Relaxed surfaces of In3PS3 (Pmn21)

Miller indices refer to the conventional cell with roughly a = 4.1 Å, b = 16.4 Å, c = 5.9 Å. A slab's termination, or an adsorbate's site, needn't be the most stable one. Unless it was free, the lattice is the bulk crystal's, which may come from another functional.

A (010) slab (6 In, 2 P and 6 S atoms), relaxed in r2SCAN+rVV10:
14
Lattice="4.0195 0 0 0 5.698 0 0 0 28.2502" pbc="T T F"
S 0 1.396 6.464
In 2.01 2.379 7.367
S 2.01 4.221 8.923
S 0 1.352 10.919
In 2.01 2.909 10.922
P 2.01 4.293 13.046
In 0 0.098 13.063
P 0 1.444 15.204
In 2.01 2.947 15.187
In 0 0.06 17.329
S 2.01 4.201 17.332
S 0 1.372 19.327
In 0 5.228 20.883
S 2.01 4.245 21.787

A (010) slab with CO added as an adsorbate (1 C, 12 In, 1 O, 4 P and 12 S atoms), relaxed in r2SCAN+rVV10 with the first 14 atoms held:
30
Lattice="4.0195 5.698 0 -4.0195 5.698 0 0 0 28.2502" pbc="T T F"
S 0 1.396 5.214
S 0 7.094 5.214
In -2.01 8.077 6.117
In 2.01 8.077 6.117
S -2.01 4.221 7.673
S 2.01 4.221 7.673
S 0 1.352 9.669
In -2.01 2.909 9.672
In 2.01 2.909 9.672
S 0 7.05 9.669
In 0 0.098 11.813
P -2.01 4.293 11.796
P 2.01 4.293 11.796
In 0 5.796 11.813
In -2.006 2.946 13.938
In 2.01 2.946 13.938
P 0.002 1.441 13.954
P 0.002 7.143 13.954
In 0.003 0.056 16.082
S -2.005 4.205 16.084
S 2.014 4.205 16.084
In 0.003 5.76 16.078
S 0.025 1.43 18.036
S 0.029 7.078 18.075
In 0.032 5.24 19.626
In 0.03 11.102 19.719
S -1.984 4.288 20.543
S 2.046 4.287 20.547
C 0.035 1.424 21.66
O 0.038 1.942 22.656
